Relaxed structures: amorphous B68Si32 at 2.172 g/cm³

A learned potential made each cell by melting and quenching, and DFT then relaxed it at 0 K.

A cell of the glass, at a fixed density (B68Si32), relaxed in r2SCAN+rVV10:
100
Lattice="10.7695 0 0 0 10.7695 0 0 0 10.7695" pbc="T T T"
B 8.968 4.849 0.095
B 7.119 9.514 0.051
Si 5.781 5.156 0.194
Si 5.531 1.565 0.323
B 0.551 2.495 0.267
B 5.403 8.565 0.325
B 2.254 2.026 0.373
B 3.973 2.929 0.553
Si 10.702 7.699 0.602
B 8.619 1.483 0.782
B 10.268 3.945 0.87
Si 8.541 6.695 0.893
B 8.53 3.308 1.176
B 10.06 2.225 1.474
Si 7.811 10.575 1.565
Si 2.554 0.294 1.75
B 4.907 2.399 2.109
B 2.375 5.94 2.136
Si 2.861 2.659 2.188
B 6.028 5.143 2.309
Si 0.401 5.189 2.321
B 1.132 7.263 2.271
Si 4.945 8.241 2.418
B 7.628 6.108 2.677
B 4.073 1.05 2.803
Si 7.738 4 2.918
B 2.884 7.5 2.932
B 5.701 3.58 3.108
B 2.109 4.291 3.062
B 6.033 6.663 3.165
B 7.377 10.413 3.398
Si 10.372 1.881 3.531
B 1.413 8.438 3.535
Si 1.289 10.658 3.632
B 3.208 5.477 3.845
B 5.745 9.675 3.819
B 4.93 5.197 3.894
B 0.586 3.897 4.027
B 0.468 7.113 4.067
B 4.613 0.103 4.213
B 7.442 6.902 4.212
B 8.588 5.521 4.26
B 10.383 5.593 4.323
B 3.038 0.785 4.36
B 6.924 2.868 4.542
Si 8.091 1.146 4.553
Si 7.69 8.882 4.576
B 5.276 3.504 4.844
B 2.172 4.145 4.852
B 5.86 6.503 4.923
Si 3.465 2.56 5.247
B 8.137 4.105 5.242
Si 2.43 7.569 5.159
Si 5.319 8.349 5.519
B 0.591 4.694 5.605
B 5.42 5.096 5.703
B 0.56 6.456 5.718
B 3.85 0.296 5.816
B 2.342 5.591 5.831
B 7.306 5.63 5.763
B 6.565 3.789 5.976
Si 9.735 3.8 6.545
Si 8.29 10.157 6.507
Si 3.251 9.225 6.601
Si 4.137 5.512 7.242
Si 4.957 0.952 7.331
B 5.662 8.482 7.531
Si 10.441 7.057 7.556
Si 8.149 6.13 7.696
Si 6.072 3 7.78
B 6.934 9.498 7.923
B 4.949 7.135 8.395
B 4.077 8.658 8.395
Si 9.734 9.188 8.354
B 9.492 3.181 8.494
B 6.895 7.526 8.649
B 5.316 10.138 8.567
B 4.459 4.06 8.662
Si 2.046 1.886 9.035
B 7.631 3.062 9.076
B 8.538 4.565 9.11
B 7.941 8.92 9.347
B 7.105 10.424 9.341
B 0.014 2.462 9.358
Si 8.472 1.242 9.468
Si 0.676 6.083 9.583
B 3.745 2.795 9.692
B 10.313 4.332 9.81
B 4.113 7.668 9.903
B 4.182 9.56 9.884
B 5.739 6.977 10.054
Si 2.42 10.606 10.196
B 4.018 4.376 10.305
Si 0.148 9.956 10.321
B 5.626 10.392 10.407
B 7.438 4.127 10.462
B 7.211 7.766 10.456
Si 2.872 6.053 10.671
B 10.2 1.143 10.763
B 7.333 2.425 10.764

A cell of the glass, at a fixed density (B68Si32), relaxed in r2SCAN+rVV10:
100
Lattice="10.7695 0 0 0 10.7695 0 0 0 10.7695" pbc="T T T"
Si 3.339 6.656 0.002
B 7.844 4.488 0.164
Si 2.338 8.864 0.234
B 9.626 2.407 0.444
B 7.477 2.797 0.437
B 9.575 4.126 0.375
B 8.907 7.876 1.015
B 7.621 6.356 1.123
B 10.486 7.041 1.119
Si 3.917 10.246 1.241
Si 8.602 9.972 1.459
B 10.401 5.28 1.563
B 8.642 4.919 1.699
Si 10.434 1.295 1.984
Si 1.256 7.934 1.961
Si 2.27 1.161 2.052
Si 3.991 5.612 2.203
B 9.185 6.512 2.167
Si 6.905 2.281 2.437
Si 3.017 3.406 2.555
Si 6.154 6.582 2.639
B 8.359 3.742 2.864
Si 0.793 4.325 3.031
Si 4.963 8.832 3.042
Si 7.264 10.71 3.301
B 10.184 2.802 3.475
Si 4.945 2.767 3.884
B 1.763 7.577 3.871
B 3.05 6.331 4.018
Si 2.673 0.32 4.243
B 8.626 3.021 4.217
Si 9.267 6.988 4.158
B 3.479 8.001 4.216
B 1.421 5.772 4.363
B 5.576 10.407 4.518
B 6.64 5.754 4.629
Si 8.443 9.159 4.848
B 4.597 1.038 4.934
B 0.33 6.987 4.938
B 2.369 9.179 4.875
B 9.729 2.084 4.989
B 7.639 4.259 5.018
B 5.753 4.214 5.15
B 8.226 5.847 5.519
B 3.939 6.819 5.548
B 2.634 5.52 5.708
B 3.094 1.336 5.834
B 5.29 5.807 5.812
B 3.842 8.53 5.898
Si 0.537 8.951 5.9
B 5.449 9.305 5.915
B 3.97 4.496 5.957
B 0.907 5.542 6.079
B 6.904 8.345 6.123
B 5.799 0.243 6.236
B 10.734 1.847 6.242
B 6.789 6.685 6.179
B 9.258 0.996 6.307
B 9.579 10.012 6.34
B 6.805 3.432 6.363
B 8.276 4.475 6.617
B 0.245 7.072 6.7
B 2.47 9.233 6.702
B 4.345 0.994 6.844
Si 7.352 1.549 6.862
Si 0.045 3.791 6.974
B 5.368 4.256 6.964
B 8.283 9.006 7.024
B 10.649 0.461 7.13
B 2.833 0.1 7.174
Si 3.742 2.858 7.22
B 3.133 7.594 7.234
Si 9.045 7.062 7.252
B 6.538 9.548 7.332
B 1.79 6.383 7.381
B 4.638 10.146 7.399
B 1.408 8.113 7.636
B 8.973 3.788 8.032
B 1.511 0.603 8.067
Si 6.103 5.853 8.116
Si 1.868 3.242 8.538
B 8.455 2.222 8.576
B 5.405 9.318 8.716
Si 4.506 7.483 8.755
B 0.128 0.216 8.915
B 0.815 1.737 9.223
Si 1.926 5.465 9.224
B 9.011 6.489 9.167
Si 7.446 9.167 9.262
Si 0.581 8.968 9.383
B 8.939 4.732 9.508
B 10.004 1.511 9.642
Si 6.601 1.737 9.679
B 7.512 5.782 9.746
B 8.486 1.494 10.272
Si 10.676 5.689 10.255
B 8.059 7.467 10.268
B 9.885 7.665 10.271
Si 5.578 10.528 10.325
B 7.658 10.717 10.525

A cell of the glass, at a fixed density (B68Si32), relaxed in r2SCAN+rVV10:
100
Lattice="10.7695 0 0 0 10.7695 0 0 0 10.7695" pbc="T T T"
B 2.959 3.643 0.152
B 6.437 5.077 0.295
B 7.842 3.909 0.388
Si 3.222 0.435 0.466
B 6.085 3.351 0.495
Si 2.779 6.631 0.624
Si 6.518 9.301 0.612
Si 10.221 5.975 0.865
Si 8.507 0.004 1.205
B 0.483 2.921 1.186
B 8.03 5.442 1.305
B 3.327 4.775 1.401
Si 7.447 2.211 1.528
B 5.116 4.492 1.472
B 2.03 3.637 1.643
B 6.314 5.878 1.917
B 8.46 3.922 2.129
B 0.513 4.643 2.074
B 1.584 1.964 2.242
B 5.697 2.987 2.283
B 10.046 3.511 2.302
B 2.769 0.782 2.443
Si 5.602 7.837 2.354
B 10.694 1.908 2.557
B 2.098 4.873 2.842
Si 3.21 7.701 2.781
B 9.545 0.626 2.89
B 7.55 5.193 3.019
B 5.889 4.564 3.092
Si 4.417 1.757 3.254
B 7.213 3.357 3.288
Si 2.098 10.02 3.709
Si 0.518 3.585 3.925
B 8.281 0.908 3.996
B 2.912 6.042 4.042
Si 10.492 10.21 4.349
Si 6.126 8.872 4.442
B 5.285 0.242 4.543
B 2.611 4.38 4.508
Si 4.679 5.017 4.582
B 6.987 10.64 4.591
B 7.976 2.608 4.748
Si 8.351 6.105 4.733
B 3.854 3.076 4.932
Si 9.825 8.017 5.182
B 5.04 1.85 5.32
Si 9.381 4.066 5.294
Si 3.525 10.759 5.52
B 7.883 1.078 5.635
Si 2.453 7.381 5.59
B 6.221 0.672 6.001
B 6.685 2.341 5.957
B 5.736 7.701 6.125
B 5.291 5.902 6.276
B 6.967 6.512 6.26
B 3.657 2.2 6.442
B 0.746 7.959 6.357
Si 9.717 0.535 6.491
Si 2.509 3.926 6.49
B 4.092 7.267 6.844
Si 8.692 8.844 7.032
B 9.866 4.021 7.199
B 3.973 5.36 7.232
B 3.504 0.785 7.424
B 6.964 7.896 7.401
B 10.13 2.299 7.577
B 0.761 3.508 7.559
B 5.294 8.561 7.593
Si 5.351 10.538 7.564
Si 6.651 3.182 7.748
B 5.602 4.936 7.93
B 0.397 8.7 7.891
Si 1.185 6.732 8.001
B 8.68 3.207 8.276
B 0.149 5.049 8.26
Si 7.407 5.949 8.269
B 3.221 6.555 8.306
B 9.889 9.786 8.259
B 3.685 2.279 8.366
B 9.183 4.856 8.644
B 4.004 8.111 8.654
B 0.561 2.238 8.843
Si 2.063 0.886 8.895
B 4.091 5.139 8.992
B 9.619 2.068 9.283
B 3.01 3.747 9.285
B 1.135 3.871 9.268
Si 6.045 7.815 9.468
B 0.928 8.258 9.498
Si 6.509 0.146 9.599
Si 8.956 0.2 9.641
B 5.714 5.723 9.613
Si 2.645 9.441 9.582
Si 5.559 2.212 9.694
B 4.121 6.711 9.811
B 10.444 4.767 9.944
B 9.042 3.633 9.959
B 3.483 2.144 10.067
B 10.74 3.022 10.329
B 0.857 7.182 10.753

A cell of the glass, at a fixed density (B68Si32), relaxed in r2SCAN+rVV10:
100
Lattice="10.7695 0 0 0 10.7695 0 0 0 10.7695" pbc="T T T"
B 7.603 1.618 0.049
B 10.502 1.017 0.118
B 5.099 2.619 0.117
B 3.763 10.566 0.057
B 5.398 7.448 0.206
B 0.01 2.812 0.344
B 8.671 7.201 0.37
B 9.758 5.86 0.504
B 7.003 7.247 0.619
B 5.919 5.8 0.653
B 6.146 1.372 0.776
B 5.415 10.396 0.772
B 6.249 8.838 0.931
Si 8.246 9.489 0.852
Si 3.913 5.3 1.047
B 0.505 6.5 1.106
Si 9.042 2.23 1.22
B 3.912 3.254 1.282
B 2.583 0.416 1.365
Si 0.65 10.487 1.366
Si 10.464 8.268 1.693
B 3.953 10.223 1.807
B 2.665 2.145 1.94
B 5.537 2.83 1.855
Si 0.891 3.006 2.231
Si 6.541 4.651 2.434
Si 5.612 0.819 2.706
Si 0.932 5.381 2.714
B 8.563 10.33 2.711
B 3.447 0.85 2.888
B 4.105 2.536 2.901
B 8.931 1.254 3.065
Si 3.282 6.342 3.075
Si 6.164 8.135 3.06
B 10.323 10.762 3.113
Si 3.771 8.814 3.309
B 9.577 9.062 3.472
B 10.573 1.736 3.563
B 5.706 6.207 3.564
B 7.384 0.286 3.85
B 7.774 9.211 3.856
Si 8.338 4.057 4.298
B 0.702 0.376 4.496
Si 3.548 3.78 4.459
Si 2.701 10.691 4.505
B 9.132 2.206 4.613
Si 10.414 5.275 4.7
B 4.364 5.791 4.702
B 10.274 9.995 4.853
B 9.009 8.87 5.152
B 0.165 1.904 5.27
B 6.008 6.071 5.3
B 7.498 10.01 5.407
B 7.839 0.988 5.611
Si 1.371 3.607 5.634
B 7.004 4.655 5.749
B 5.125 4.547 5.766
Si 9.325 6.987 5.965
B 0.049 0.308 6.14
B 9.465 1.495 6.217
B 4.539 6.157 6.326
B 9.065 10.44 6.294
B 3.221 0.32 6.395
B 7.446 6.28 6.366
Si 5.845 9.21 6.439
B 5.936 7.225 6.698
Si 6.31 1.826 6.847
B 4.468 1.176 7.099
B 6.083 3.804 7.054
B 4.467 4.719 7.409
B 4.437 10.223 7.407
B 7.373 4.901 7.458
B 2.935 1.693 7.575
Si 1.603 0.076 7.667
Si 2.524 3.923 7.737
B 4.957 6.401 8.032
B 6.836 6.502 8.036
Si 9.616 2.313 8.063
Si 10.371 6.287 8.095
Si 8.715 9.978 8.339
B 5.407 0.57 8.386
B 5.909 4.936 8.422
B 7.047 0.609 8.488
Si 8.999 4.442 8.637
B 2.04 1.851 8.95
B 1.214 4.895 9.001
Si 3.258 9.586 9.025
Si 8.457 7.515 9.085
B 9.837 0.685 9.316
B 8.217 1.456 9.261
B 0.425 1.88 9.509
B 0.136 3.741 9.638
Si 3.887 7.367 9.55
B 5.109 0.874 10.22
Si 6.173 4.167 10.215
B 7.979 3.287 10.381
Si 1.99 6.088 10.45
Si 3.18 1.811 10.595
B 8.824 0.445 10.662
B 9.507 4.188 10.711

A cell of the glass, at a fixed density (B68Si32), relaxed in r2SCAN+rVV10:
100
Lattice="10.7695 0 0 0 10.7695 0 0 0 10.7695" pbc="T T T"
Si 1.071 6.771 0.364
B 6.46 0.681 0.471
Si 7.399 2.58 0.637
Si 2.211 8.878 0.629
B 0.487 10.069 0.894
Si 5.437 4.901 1.186
B 10.708 3.782 1.372
B 9.438 5.091 1.519
B 9.731 9.542 1.528
B 8.959 3.37 1.877
B 0.289 5.714 1.963
Si 6.616 10.767 2.428
Si 10.604 0.282 2.647
B 10.265 2.344 2.584
Si 3.512 5.799 2.571
B 8.557 9.951 2.628
Si 3.151 8.268 2.678
B 1.622 4.915 2.782
Si 1.447 2.888 2.942
B 8.519 4.698 3.003
B 9.656 6.032 3.012
Si 9.591 8.07 2.993
Si 6.491 4.706 3.232
B 9.015 3.054 3.637
Si 5.261 8.98 3.552
B 0.502 5.869 3.828
B 6.373 1.338 4.021
B 4.871 5.783 4.113
B 10.617 2.94 4.343
B 0.957 4.301 4.319
B 1.937 8.709 4.325
B 0.684 10.168 4.313
B 6.26 3.069 4.412
B 9.862 4.656 4.395
B 5.821 7.146 4.44
B 0.166 8.513 4.402
Si 2.939 1.819 4.534
B 7.801 2.268 4.578
Si 8.298 9.635 4.63
B 4.946 1.97 4.829
B 1.135 7.158 4.89
B 1.978 0.047 5.172
B 7.424 0.599 5.188
B 7.268 7.934 5.258
B 10.104 9.558 5.437
B 4.31 6.783 5.465
B 2.757 7.635 5.454
Si 2.43 3.979 5.582
B 4.259 4.952 5.686
B 5.648 8.306 5.712
B 4.729 9.775 5.688
B 5.667 0.506 5.835
B 5.324 3.533 5.814
B 3.043 9.389 5.883
Si 10.379 1.86 6.128
B 7.33 3.338 6.119
B 0.398 0.054 6.172
B 8.34 1.761 6.179
Si 8.731 6.87 6.163
B 10.444 7.961 6.156
Si 8.974 4.65 6.287
B 4.782 1.957 6.563
B 7.221 0.574 6.873
B 2.11 10.574 6.856
B 4.295 6.083 7.061
Si 1.394 7.085 7.053
B 10.108 9.651 7.121
Si 3 1.531 7.239
B 1.513 3.991 7.341
B 5.91 3.078 7.412
Si 7.148 8.027 7.432
B 7.39 2.175 7.577
B 5.87 1.301 7.74
B 10.505 4.347 7.709
B 0.402 2.716 7.794
Si 4.865 7.889 7.768
B 2.125 9.126 7.845
Si 8.242 10.003 7.896
B 0.371 8.491 7.999
B 0.738 10.188 7.95
B 4.148 4.99 8.249
B 1.097 5.44 8.19
B 2.083 2.743 8.435
B 5.562 4.277 8.569
B 2.554 4.51 8.663
B 10.178 3.304 9.127
Si 8.425 2.46 9.244
Si 3.582 9.292 9.319
B 10.545 4.99 9.377
B 0.772 2.271 9.526
Si 5.312 0.43 9.57
Si 0.349 0.307 9.737
Si 10.164 7.965 9.783
B 1.468 5.171 9.93
Si 8.212 0.133 10.076
Si 6.821 4.709 10.063
Si 2.479 3.292 10.401
Si 9.019 5.92 10.406
B 0.44 3.722 10.528
B 9.811 9.802 10.633

A cell of the glass, at a fixed density (B68Si32), relaxed in r2SCAN+rVV10:
100
Lattice="10.7695 0 0 0 10.7695 0 0 0 10.7695" pbc="T T T"
Si 0.34 4.397 0.103
Si 2.615 0.33 0.163
B 1.573 2.206 0.23
B 6.893 4.499 0.168
B 10.062 0.5 0.271
B 2.274 3.777 0.333
B 7.139 2.747 0.36
Si 10.087 6.622 0.455
B 6.795 7.6 0.617
B 0.016 2.047 0.916
Si 3.497 6.652 0.91
B 6.879 6.002 1.31
B 7.802 8.958 1.31
Si 0.988 9.871 1.345
Si 5.741 9.178 1.364
Si 1.275 7.502 1.511
B 5.363 7.142 1.574
B 8.419 7.161 1.64
B 9.458 1.302 1.796
B 6.735 3.519 1.769
B 7.903 2.213 1.95
Si 3.064 4.614 1.945
B 10.071 2.826 2.258
B 8.652 8.769 2.844
B 7.735 5.961 2.886
B 5.936 6.077 2.886
B 7.114 9.674 2.912
Si 10.042 10.409 2.928
Si 5.141 4.205 3.009
Si 8.125 3.989 3.258
Si 1.42 5.815 3.284
Si 7.211 0.871 3.4
Si 5.453 8.126 3.611
Si 10.594 4.047 3.686
B 8.618 7.237 3.839
B 6.887 6.766 4.21
B 7.498 8.516 4.26
B 5.981 1.685 4.718
B 7.11 3.204 4.809
B 5.364 3.347 4.832
Si 10.685 10.532 5.179
B 7.613 1.59 5.302
Si 3.684 8.308 5.399
Si 2.074 6.499 5.456
B 9.475 7.2 5.461
B 4.613 1.965 5.726
B 8.314 8.431 5.803
Si 10.044 4.006 6.014
B 8.197 3.101 6.121
Si 6.566 6.101 6.115
B 10.06 8.812 6.093
Si 2.088 9.897 6.175
B 6.56 4.099 6.274
B 6.217 0.951 6.446
Si 2.89 1.261 6.415
B 4.782 3.572 6.439
B 9.813 5.94 6.623
B 0.421 7.167 6.579
Si 3.424 5.039 6.78
B 8.261 6.873 6.822
B 7.909 1.612 7
Si 9.73 0.808 7.169
B 4.813 6.582 7.157
B 4.813 8.346 7.153
Si 6.452 9.803 7.159
B 0.664 8.889 7.291
B 8.306 9.011 7.439
B 4.8 2.107 7.493
B 0.524 3.492 7.606
B 1.798 2.247 7.727
B 7.517 3.204 7.71
B 9.928 9.716 7.685
B 5.829 3.501 7.854
B 6.477 1.801 8.078
B 10.767 6.173 8.13
B 0.137 1.954 8.247
B 2.274 3.994 8.164
B 8.997 6.031 8.232
B 8.222 7.539 8.521
B 0.863 7.63 8.533
B 3.256 2.391 8.598
B 4.494 7.451 8.615
B 5.176 9.047 8.725
B 0.735 4.746 8.757
B 9.069 8.962 9.029
B 0.125 9.174 8.982
B 10.306 3.367 9.167
Si 8.437 4.216 9.156
B 9.934 7.307 9.315
B 1.716 1.369 9.411
Si 2.65 6.894 9.402
Si 6.439 7.555 9.428
Si 5.34 4.348 9.624
B 3.437 3.708 9.738
B 2.173 4.907 9.706
Si 6.721 1.122 9.974
B 0.176 1.677 9.967
B 0.606 10.471 10.032
Si 4.843 10.431 10.281
Si 8.414 10.197 10.517
